Relaxed surfaces of CsRbC2O4 (Pmc21)

Miller indices refer to the conventional cell with roughly a = 3.7 Å, b = 6.4 Å, c = 11.5 Å. A slab's termination, or an adsorbate's site, needn't be the most stable one. Unless it was free, the lattice is the bulk crystal's, which may come from another functional.

A (110) slab (16 C, 8 Cs, 32 O and 8 Rb atoms), relaxed in r2SCAN+rVV10:
64
Lattice="7.3829 0 0 0 11.4266 0 0 0 29.1135" pbc="T T F"
O 5.456 5.123 8.814
Rb 2.825 4.136 8.925
O 0.046 4.071 8.966
C 6.694 5.092 9.012
O 6.819 7.511 9.181
C 0.04 6.439 9.385
Cs 3.896 7.747 9.384
O 1.008 0.369 9.825
Cs 5.801 1.834 9.918
O 1.202 6.321 9.876
O 4.212 10.756 10.149
C 2.161 0.619 10.231
O 2.672 1.77 10.382
C 3.049 10.832 10.63
Rb 6.9 9.666 10.954
O 2.533 10.002 11.424
O 3.642 5.081 11.554
Rb 0.934 3.977 11.903
C 4.806 4.977 12.013
O 5.456 3.908 12.153
O 5.013 7.401 12.189
C 5.539 6.298 12.482
Cs 1.942 7.41 12.644
O 6.344 0.394 12.803
O 6.606 6.135 13.126
Cs 3.68 1.693 13.259
C 0.039 0.564 13.425
O 0.595 1.672 13.649
O 0.104 9.613 13.835
C 0.749 10.683 13.979
Rb 4.621 9.611 14.053
O 1.876 10.801 14.518
O 1.833 5.087 14.596
Rb 6.471 3.898 15.061
C 2.96 4.97 15.135
O 3.604 3.899 15.278
O 3.114 7.385 15.465
C 3.669 6.278 15.689
Cs 0.029 7.406 15.854
O 4.485 0.421 15.987
O 4.747 6.107 16.31
Cs 1.766 1.697 16.47
C 5.552 0.584 16.632
O 6.078 1.688 16.924
O 5.636 9.622 16.96
C 6.285 10.691 17.101
Rb 2.775 9.69 17.211
O 0.066 10.795 17.56
O 1.175 4.288 17.69
Rb 4.191 3.953 18.159
C 0.659 5.119 18.484
O 1.037 7.483 18.732
C 1.547 6.333 18.882
O 6.879 5.042 18.964
O 2.506 0.608 19.238
Cs 5.29 7.547 19.195
O 2.7 6.083 19.289
C 3.668 0.726 19.729
Cs 7.195 2.034 19.73
O 4.273 1.798 19.933
O 3.662 9.784 20.147
C 4.397 10.806 20.102
Rb 0.883 9.849 20.189
O 5.635 10.836 20.3

A (110) slab (16 C, 8 Cs, 32 O and 8 Rb atoms), relaxed in r2SCAN+rVV10 with the first 24 atoms held:
64
Lattice="7.3829 0 0 0 11.4266 0 0 0 29.0322" pbc="T T F"
O 0.749 0.507 12.23
O 1.105 6.221 12.436
Cs 5.414 1.792 12.792
C 1.829 0.658 12.853
O 1.995 9.682 12.949
O 2.362 1.755 13.161
C 2.57 10.75 13.281
Rb 6.485 9.722 13.41
O 3.656 10.841 13.907
O 3.738 5.128 13.954
Rb 0.909 4.008 14.452
C 4.824 5.037 14.581
O 5.032 7.468 14.701
O 5.399 3.969 14.913
C 5.565 6.371 15.008
Cs 1.981 7.505 15.07
O 6.289 0.507 15.426
O 6.645 6.221 15.631
C 7.369 0.658 16.048
Cs 3.571 1.792 15.987
O 0.152 9.682 16.144
O 0.519 1.755 16.356
C 0.727 10.75 16.476
Rb 4.642 9.722 16.605
O 1.001 4.408 7.308
C 0.868 5.062 8.273
O 1.082 7.431 8.292
C 1.66 6.411 8.661
Cs 5.443 7.33 8.698
O 2.682 6.169 9.31
O 2.457 0.527 9.427
Cs 7.181 1.888 9.459
C 3.646 0.64 9.794
O 3.868 9.64 9.805
O 4.257 1.718 10.015
C 4.469 10.723 10.02
Rb 1.036 9.702 10.273
O 5.665 10.83 10.405
O 5.539 5.138 10.847
Rb 2.836 3.937 11.289
C 6.675 5.031 11.371
O 6.914 7.449 11.406
O 7.285 3.956 11.612
C 0.046 6.359 11.777
Cs 3.829 7.497 11.977
O 2.009 5.057 16.943
O 1.842 10.851 17.042
Rb 6.471 3.968 17.498
C 3.011 5.03 17.698
O 3.044 7.471 17.859
O 3.599 3.998 18.116
C 3.636 6.403 18.177
Cs 0.05 7.335 18.577
O 4.34 0.528 18.697
O 4.692 6.322 18.843
C 5.479 0.675 19.218
Cs 1.567 2.131 19.385
O 5.644 9.702 19.352
O 6.002 1.77 19.534
Rb 2.768 9.798 19.517
C 6.297 10.769 19.493
O 0.121 10.869 19.814
O 0.269 4.717 19.904
Rb 5.14 4.225 20.609

A (111) slab (16 C, 8 Cs, 32 O and 8 Rb atoms), relaxed in r2SCAN+rVV10 with the first 30 atoms held:
64
Lattice="7.3829 0 0 1.8429 11.8649 0 0 0 27.5206" pbc="T T F"
Rb 0.909 1.999 11.445
O 8.132 10.23 11.44
O 1.995 7.868 11.525
C 4.824 2.954 11.846
O 5.399 1.837 11.878
Rb 6.485 7.782 11.98
C 2.57 8.807 12.133
C 1.829 10.207 12.08
Cs 5.414 11.316 12.326
C 5.565 4.125 12.617
O 5.032 5.264 12.616
O 2.362 11.181 12.672
O 3.656 8.726 12.76
Cs 1.981 5.2 12.982
O 6.645 3.812 13.176
O 1.895 2.35 14.344
Rb 6.449 1.138 14.522
O 6.289 9.369 14.517
O 7.535 7.007 14.602
C 2.981 2.094 14.923
O 3.557 0.976 14.955
Rb 4.642 6.921 15.057
C 8.11 7.946 15.21
C 7.369 9.347 15.157
Cs 3.571 10.455 15.403
C 3.723 3.264 15.694
O 3.189 4.403 15.693
O 7.902 10.32 15.749
O 1.813 7.865 15.837
Cs 7.521 4.34 16.059
Rb 2.759 2.827 8.56
O 3.828 8.732 8.608
O 7.375 2.698 8.702
O 5.454 3.844 8.658
C 6.676 3.724 8.906
O 2.487 11.05 8.85
Rb 8.329 8.613 9.003
C 4.453 9.682 9.125
Cs 5.496 0.425 9.194
C 3.689 11.066 9.173
O 2.497 0.222 9.551
C 7.448 4.944 9.566
O 6.895 6.067 9.596
O 5.614 9.64 9.625
Cs 3.949 6.12 9.852
O 1.213 4.676 10.02
O 3.718 3.201 11.306
O 4.811 2.962 16.244
Rb 4.353 0.362 17.623
O 1.497 0.485 17.597
O 5.597 6.138 17.739
O 4.265 8.465 17.707
Rb 2.671 6.074 18
C 6.255 7.155 18.111
C 5.46 8.523 18.115
C 0.88 1.365 18.244
O 7.023 1.359 18.476
O 7.456 7.163 18.453
O 6.061 9.545 18.502
Cs 1.636 9.804 18.537
C 1.732 2.58 18.775
O 1.145 3.695 18.832
O 2.929 2.36 19.069
Cs 5.587 3.706 19.405

A (102) slab (16 C, 8 Cs, 32 O and 8 Rb atoms), relaxed in r2SCAN+rVV10 with the first 32 atoms held:
64
Lattice="6.3954 0 0 0 13.6011 0 0 0 27.5747" pbc="T T F"
O 4.43 6.133 11.289
O 1.965 12.934 11.289
Cs 5.478 3.304 11.658
Cs 0.918 10.105 11.658
C 1.301 0.23 11.868
O 0.048 0.306 11.917
C 5.095 7.03 11.868
O 6.348 7.107 11.917
O 3.403 1.225 12.51
O 2.992 8.025 12.51
C 2.157 1.351 12.592
C 4.238 8.152 12.592
Rb 2.155 5.166 12.86
Rb 4.241 11.967 12.86
O 1.541 2.273 13.187
O 4.854 9.073 13.187
O 4.43 4.133 14.388
O 1.965 10.933 14.388
Cs 5.478 1.303 14.757
Cs 0.918 8.104 14.757
C 5.095 5.03 14.967
O 6.348 5.106 15.016
C 1.301 11.83 14.967
O 0.048 11.907 15.016
O 2.992 6.025 15.609
O 3.403 12.825 15.609
C 4.238 6.151 15.691
C 2.157 12.952 15.691
Rb 2.155 3.166 15.959
Rb 4.241 9.966 15.959
O 1.541 0.272 16.286
O 4.854 7.072 16.286
Cs 5.139 5.083 8.425
Cs 1.256 11.884 8.425
O 1.839 1.203 8.489
O 4.556 8.003 8.489
C 1.175 2.182 8.893
O 6.318 2.307 8.862
C 5.22 8.982 8.893
O 0.077 9.108 8.862
C 1.988 3.389 9.524
C 4.408 10.19 9.524
Rb 4.269 0.498 9.788
O 3.204 3.2 9.758
O 1.359 4.461 9.756
Rb 2.126 7.299 9.788
O 3.192 10.001 9.758
O 5.036 11.262 9.756
O 4.392 2.01 17.599
O 2.003 8.811 17.599
Cs 0.993 5.958 17.941
Cs 5.402 12.759 17.941
C 5.051 3.001 18.019
O 6.299 3.118 17.966
C 1.344 9.802 18.019
O 0.096 9.918 17.966
C 4.186 4.169 18.662
C 2.209 10.97 18.662
O 2.957 3.919 18.767
O 3.438 10.72 18.767
Rb 1.985 1.288 18.896
Rb 4.411 8.088 18.896
O 4.76 5.227 18.999
O 1.635 12.028 18.999
